Relaxed surfaces of Mg4Rh5Co2P3As3 (P4/mmm)

Miller indices refer to the conventional cell with roughly a = 8.0 Å, c = 7.7 Å. A slab's termination, or an adsorbate's site, needn't be the most stable one. Unless it was free, the lattice is the bulk crystal's, which may come from another functional.

A (100) slab (12 As, 8 Co, 16 Mg, 12 P and 20 Rh atoms), relaxed in RPBE with the first 46 atoms held:
68
Lattice="8.0911 0 0 0 15.5659 0 0 0 21.7633" pbc="T T F"
Rh 4.046 0 6.027
Mg 2 1.906 5.992
Mg 6.091 1.906 5.992
Rh 0 3.891 6.035
Mg 2 5.877 5.992
Mg 6.091 5.877 5.992
Rh 4.046 7.783 6.027
Mg 2 9.689 5.992
Mg 6.091 9.689 5.992
Rh 0 11.674 6.035
Mg 2 13.66 5.992
Mg 6.091 13.66 5.992
As 4.046 3.891 6.355
As 4.046 11.674 6.355
P 2.648 0 7.916
P 5.443 0 7.916
P 0 2.466 7.903
P 0 5.317 7.903
P 2.648 7.783 7.916
P 5.443 7.783 7.916
P 0 10.249 7.903
P 0 13.1 7.903
Co 4.046 1.931 7.951
Rh 2.033 3.891 7.966
Rh 6.058 3.891 7.966
Co 4.046 5.852 7.951
Co 4.046 9.714 7.951
Rh 2.033 11.674 7.966
Rh 6.058 11.674 7.966
Co 4.046 13.635 7.951
Rh 0 0 8.243
Rh 0 7.783 8.243
As 4.046 3.891 9.396
As 4.046 11.674 9.396
Mg 1.93 1.853 9.849
Mg 6.161 1.853 9.849
Mg 1.93 5.93 9.849
Mg 6.161 5.93 9.849
Mg 1.93 9.636 9.849
Mg 6.161 9.636 9.849
Mg 1.93 13.713 9.849
Mg 6.161 13.713 9.849
Rh 4.046 0 9.897
Rh 0 3.891 9.918
Rh 4.046 7.783 9.897
Rh 0 11.674 9.918
P 0 0 10.618
P 0 7.783 10.618
Rh 4.046 3.891 11.807
Rh 4.046 11.674 11.807
Rh 1.997 0 11.913
Rh 6.094 0 11.913
Co 0 1.905 11.88
Co 0 5.878 11.88
Rh 1.997 7.783 11.913
Rh 6.094 7.783 11.913
Co 0 9.688 11.88
Co 0 13.661 11.88
As 4.046 1.442 12.012
As 1.436 3.891 12.023
As 6.656 3.891 12.023
As 4.046 6.341 12.012
As 4.046 9.225 12.012
As 1.436 11.674 12.023
As 6.656 11.674 12.023
As 4.046 14.124 12.012
P 0 0 13.167
P 0 7.783 13.167

A (100) slab with O added as an adsorbate (12 As, 8 Co, 16 Mg, 1 O, 12 P and 20 Rh atoms), relaxed in RPBE with the first 36 atoms held:
69
Lattice="8.0911 0 0 0 15.5659 0 0 0 21.7633" pbc="T T F"
P 0 0 6.11
P 0 7.783 6.11
As 1.434 3.891 7.24
As 6.657 3.891 7.24
As 1.434 11.674 7.24
As 6.657 11.674 7.24
As 4.046 1.441 7.252
As 4.046 6.342 7.252
As 4.046 9.224 7.252
As 4.046 14.125 7.252
Rh 1.994 0 7.361
Rh 6.097 0 7.361
Co 0 1.902 7.395
Co 0 5.881 7.395
Rh 1.994 7.783 7.361
Rh 6.097 7.783 7.361
Co 0 9.685 7.395
Co 0 13.664 7.395
Rh 4.046 3.891 7.455
Rh 4.046 11.674 7.455
P 0 0 8.677
P 0 7.783 8.677
Rh 0 3.891 9.345
Rh 0 11.674 9.345
Rh 4.046 0 9.366
Mg 1.93 1.853 9.414
Mg 6.161 1.853 9.414
Mg 1.93 5.93 9.414
Mg 6.161 5.93 9.414
Rh 4.046 7.783 9.366
Mg 1.93 9.636 9.414
Mg 6.161 9.636 9.414
Mg 1.93 13.713 9.414
Mg 6.161 13.713 9.414
As 4.046 3.891 9.868
As 4.046 11.674 9.868
Rh 0 7.783 10.996
Rh 0 0 11.062
P 2.679 0 11.311
P 5.412 0 11.311
Co 4.046 1.892 11.295
P 0 2.536 11.303
Rh 2.056 3.855 11.323
Rh 6.036 3.855 11.323
Co 4.046 5.84 11.278
Co 4.046 9.726 11.278
Rh 2.056 11.71 11.323
Rh 6.036 11.71 11.323
P 0 13.03 11.303
Co 4.046 13.674 11.295
P 0 5.329 11.377
P 2.628 7.783 11.356
P 5.463 7.783 11.356
P 0 10.237 11.377
As 4.046 3.513 12.992
As 4.046 12.053 12.992
Rh 4.046 0 13.222
Rh 0 3.915 13.226
Rh 4.046 7.783 13.201
Rh 0 11.651 13.226
Mg 1.57 1.538 13.276
Mg 6.521 1.538 13.276
Mg 2.174 5.741 13.304
Mg 5.918 5.741 13.304
Mg 2.174 9.825 13.304
Mg 5.918 9.825 13.304
Mg 1.57 14.028 13.276
Mg 6.521 14.028 13.276
O 0 0 13.395

A (100) slab with O added as an adsorbate (12 As, 8 Co, 16 Mg, 1 O, 12 P and 20 Rh atoms), relaxed in RPBE with the first 36 atoms held:
69
Lattice="8.0911 0 0 0 15.5659 0 0 0 21.7633" pbc="T T F"
P 0 0 6.11
P 0 7.783 6.11
As 1.434 3.891 7.24
As 6.657 3.891 7.24
As 1.434 11.674 7.24
As 6.657 11.674 7.24
As 4.046 1.441 7.252
As 4.046 6.342 7.252
As 4.046 9.224 7.252
As 4.046 14.125 7.252
Rh 1.994 0 7.361
Rh 6.097 0 7.361
Co 0 1.902 7.395
Co 0 5.881 7.395
Rh 1.994 7.783 7.361
Rh 6.097 7.783 7.361
Co 0 9.685 7.395
Co 0 13.664 7.395
Rh 4.046 3.891 7.455
Rh 4.046 11.674 7.455
P 0 0 8.677
P 0 7.783 8.677
Rh 0 3.891 9.345
Rh 0 11.674 9.345
Rh 4.046 0 9.366
Mg 1.93 1.853 9.414
Mg 6.161 1.853 9.414
Mg 1.93 5.93 9.414
Mg 6.161 5.93 9.414
Rh 4.046 7.783 9.366
Mg 1.93 9.636 9.414
Mg 6.161 9.636 9.414
Mg 1.93 13.713 9.414
Mg 6.161 13.713 9.414
As 4.046 3.891 9.868
As 4.046 11.674 9.868
Rh 0.025 0 11.035
Rh 0.011 7.783 11.012
P 2.672 0 11.255
P 5.495 0 11.349
Co 4.011 1.896 11.346
Rh 2.029 3.848 11.314
Rh 6.047 3.87 11.297
Co 4.034 5.836 11.315
P 2.643 7.783 11.342
Co 4.034 9.73 11.315
Rh 2.029 11.718 11.314
Rh 6.047 11.696 11.297
Co 4.011 13.67 11.346
P 0.009 2.46 11.369
P 8.087 5.305 11.359
P 5.442 7.783 11.355
P 8.087 10.261 11.359
P 0.009 13.106 11.369
As 3.997 3.83 12.926
As 3.997 11.736 12.926
Rh 8.084 3.883 13.232
Rh 4.037 7.783 13.225
Rh 8.084 11.683 13.232
Rh 4.221 0 13.27
Mg 6.127 1.924 13.272
Mg 6.04 5.833 13.278
Mg 2.009 5.872 13.264
Mg 2.009 9.694 13.264
Mg 6.04 9.733 13.278
Mg 6.127 13.642 13.272
Mg 1.858 1.707 13.369
Mg 1.858 13.859 13.369
O 2.365 0 14.243

A (100) slab with O added as an adsorbate (12 As, 8 Co, 16 Mg, 1 O, 12 P and 20 Rh atoms), relaxed in RPBE with the first 36 atoms held:
69
Lattice="8.0911 0 0 0 15.5659 0 0 0 21.7633" pbc="T T F"
P 0 0 6.11
P 0 7.783 6.11
As 1.434 3.891 7.24
As 6.657 3.891 7.24
As 1.434 11.674 7.24
As 6.657 11.674 7.24
As 4.046 1.441 7.252
As 4.046 6.342 7.252
As 4.046 9.224 7.252
As 4.046 14.125 7.252
Rh 1.994 0 7.361
Rh 6.097 0 7.361
Co 0 1.902 7.395
Co 0 5.881 7.395
Rh 1.994 7.783 7.361
Rh 6.097 7.783 7.361
Co 0 9.685 7.395
Co 0 13.664 7.395
Rh 4.046 3.891 7.455
Rh 4.046 11.674 7.455
P 0 0 8.677
P 0 7.783 8.677
Rh 0 3.891 9.345
Rh 0 11.674 9.345
Rh 4.046 0 9.366
Mg 1.93 1.853 9.414
Mg 6.161 1.853 9.414
Mg 1.93 5.93 9.414
Mg 6.161 5.93 9.414
Rh 4.046 7.783 9.366
Mg 1.93 9.636 9.414
Mg 6.161 9.636 9.414
Mg 1.93 13.713 9.414
Mg 6.161 13.713 9.414
As 4.046 3.891 9.868
As 4.046 11.674 9.868
Rh 8.077 0.036 10.981
Rh 0.005 7.769 11.013
Co 4.003 9.718 11.209
P 5.541 0.002 11.298
Rh 2.049 3.799 11.317
Rh 6.03 3.854 11.303
P 8.077 5.306 11.336
Co 4.04 5.844 11.315
P 2.611 7.813 11.34
Rh 6.043 11.723 11.264
Rh 2.009 11.754 11.312
P 0.015 13.146 11.298
P 2.735 15.507 11.281
P 8.087 2.475 11.38
P 5.446 7.781 11.354
P 8.079 10.286 11.416
Co 4.085 13.669 11.386
Co 4.077 1.788 11.474
As 3.971 3.756 12.955
Rh 0.009 3.982 13.22
Mg 2.058 5.866 13.221
Rh 4.013 7.859 13.199
Rh 7.928 11.912 13.225
Mg 1.793 1.453 13.26
Mg 5.974 5.809 13.27
Mg 5.735 9.951 13.268
Mg 2.315 10.065 13.305
Mg 6.133 2.058 13.424
Mg 2.182 13.727 13.354
Rh 4.99 15.204 13.407
As 5.456 12.791 13.518
Mg 7.545 14.751 13.971
O 1.297 15.328 14.134

A (100) slab (12 As, 8 Co, 16 Mg, 12 P and 20 Rh atoms), relaxed in RPBE with the first 36 atoms held:
68
Lattice="8.0911 0 0 0 15.5659 0 0 0 21.7633" pbc="T T F"
P 0 0 6.11
P 0 7.783 6.11
As 1.434 3.891 7.24
As 6.657 3.891 7.24
As 1.434 11.674 7.24
As 6.657 11.674 7.24
As 4.046 1.441 7.252
As 4.046 6.342 7.252
As 4.046 9.224 7.252
As 4.046 14.125 7.252
Rh 1.994 0 7.361
Rh 6.097 0 7.361
Co 0 1.902 7.395
Co 0 5.881 7.395
Rh 1.994 7.783 7.361
Rh 6.097 7.783 7.361
Co 0 9.685 7.395
Co 0 13.664 7.395
Rh 4.046 3.891 7.455
Rh 4.046 11.674 7.455
P 0 0 8.677
P 0 7.783 8.677
Rh 0 3.891 9.345
Rh 0 11.674 9.345
Rh 4.046 0 9.366
Mg 1.93 1.853 9.414
Mg 6.161 1.853 9.414
Mg 1.93 5.93 9.414
Mg 6.161 5.93 9.414
Rh 4.046 7.783 9.366
Mg 1.93 9.636 9.414
Mg 6.161 9.636 9.414
Mg 1.93 13.713 9.414
Mg 6.161 13.713 9.414
As 4.046 3.891 9.868
As 4.046 11.674 9.868
Rh 0 0 11.017
Rh 0 7.783 11.017
P 2.648 0 11.347
P 5.444 0 11.347
Co 4.045 1.931 11.311
Rh 2.033 3.891 11.298
Rh 6.058 3.891 11.297
Co 4.046 5.851 11.31
P 2.647 7.783 11.347
P 5.444 7.782 11.347
Co 4.046 9.714 11.311
Rh 2.034 11.673 11.298
Rh 6.057 11.674 11.298
Co 4.045 13.635 11.311
P 0 2.467 11.361
P 0 5.316 11.36
P 0 10.248 11.359
P 0 13.099 11.361
As 4.046 3.892 12.908
As 4.046 11.68 12.907
Rh 4.046 0 13.233
Rh 0 3.892 13.228
Rh 4.045 7.784 13.233
Rh 0 11.672 13.227
Mg 1.999 1.905 13.275
Mg 6.092 1.905 13.275
Mg 1.999 5.878 13.274
Mg 6.092 5.878 13.274
Mg 2.001 9.69 13.275
Mg 6.09 9.69 13.275
Mg 1.995 13.662 13.272
Mg 6.096 13.662 13.272

A (100) slab with CO added as an adsorbate (12 As, 1 C, 8 Co, 16 Mg, 1 O, 12 P and 20 Rh atoms), relaxed in RPBE with the first 36 atoms held:
70
Lattice="8.0911 0 0 0 15.5659 0 0 0 21.7633" pbc="T T F"
P 0 0 6.11
P 0 7.783 6.11
As 1.434 3.891 7.24
As 6.657 3.891 7.24
As 1.434 11.674 7.24
As 6.657 11.674 7.24
As 4.046 1.441 7.252
As 4.046 6.342 7.252
As 4.046 9.224 7.252
As 4.046 14.125 7.252
Rh 1.994 0 7.361
Rh 6.097 0 7.361
Co 0 1.902 7.395
Co 0 5.881 7.395
Rh 1.994 7.783 7.361
Rh 6.097 7.783 7.361
Co 0 9.685 7.395
Co 0 13.664 7.395
Rh 4.046 3.891 7.455
Rh 4.046 11.674 7.455
P 0 0 8.677
P 0 7.783 8.677
Rh 0 3.891 9.345
Rh 0 11.674 9.345
Rh 4.046 0 9.366
Mg 1.93 1.853 9.414
Mg 6.161 1.853 9.414
Mg 1.93 5.93 9.414
Mg 6.161 5.93 9.414
Rh 4.046 7.783 9.366
Mg 1.93 9.636 9.414
Mg 6.161 9.636 9.414
Mg 1.93 13.713 9.414
Mg 6.161 13.713 9.414
As 4.046 3.891 9.868
As 4.046 11.674 9.868
Rh -0.001 0.006 11.027
Rh 0 7.777 11.027
Co 4.046 1.933 11.307
Rh 2.034 3.891 11.294
Rh 6.057 3.891 11.294
Co 4.045 5.85 11.307
P 5.44 7.785 11.35
Co 4.045 9.731 11.305
P 0 10.236 11.342
Rh 2.001 11.675 11.326
Rh 6.09 11.674 11.326
P 0 13.113 11.343
Co 4.046 13.618 11.305
P 0 2.467 11.354
P 0 5.315 11.354
P 2.65 7.785 11.35
P 2.651 15.564 11.35
P 5.441 15.564 11.35
As 4.045 3.894 12.911
As 4.046 11.674 12.898
Rh 0 3.891 13.221
Rh 4.045 7.807 13.231
Rh 4.046 15.542 13.231
Mg 2.004 1.902 13.256
Mg 6.087 1.903 13.257
Mg 2.001 5.882 13.257
Mg 6.09 5.882 13.256
Mg 1.993 9.712 13.277
Mg 6.098 9.711 13.276
Mg 1.993 13.637 13.277
Mg 6.098 13.637 13.277
Rh -0.001 11.674 13.396
C 8.089 11.665 15.26
O 8.088 11.661 16.432
